Relaxed crystal structures

KGaSb4 (Pnma), relaxed in r2SCAN:
{"group": "Pnma", "cell": {"a": 10.574, "b": 4.241, "c": 17.951}, "sites": [["K", "4c", 0.1833, 0.25, 0.0666], ["Ga", "4c", 0.3156, 0.25, 0.8688], ["Sb", "4c", 0.0305, 0.25, 0.551], ["Sb", "4c", 0.33, 0.25, 0.3985], ["Sb", "4c", 0.3874, 0.25, 0.7259], ["Sb", "4c", 0.4329, 0.25, 0.2521]]}
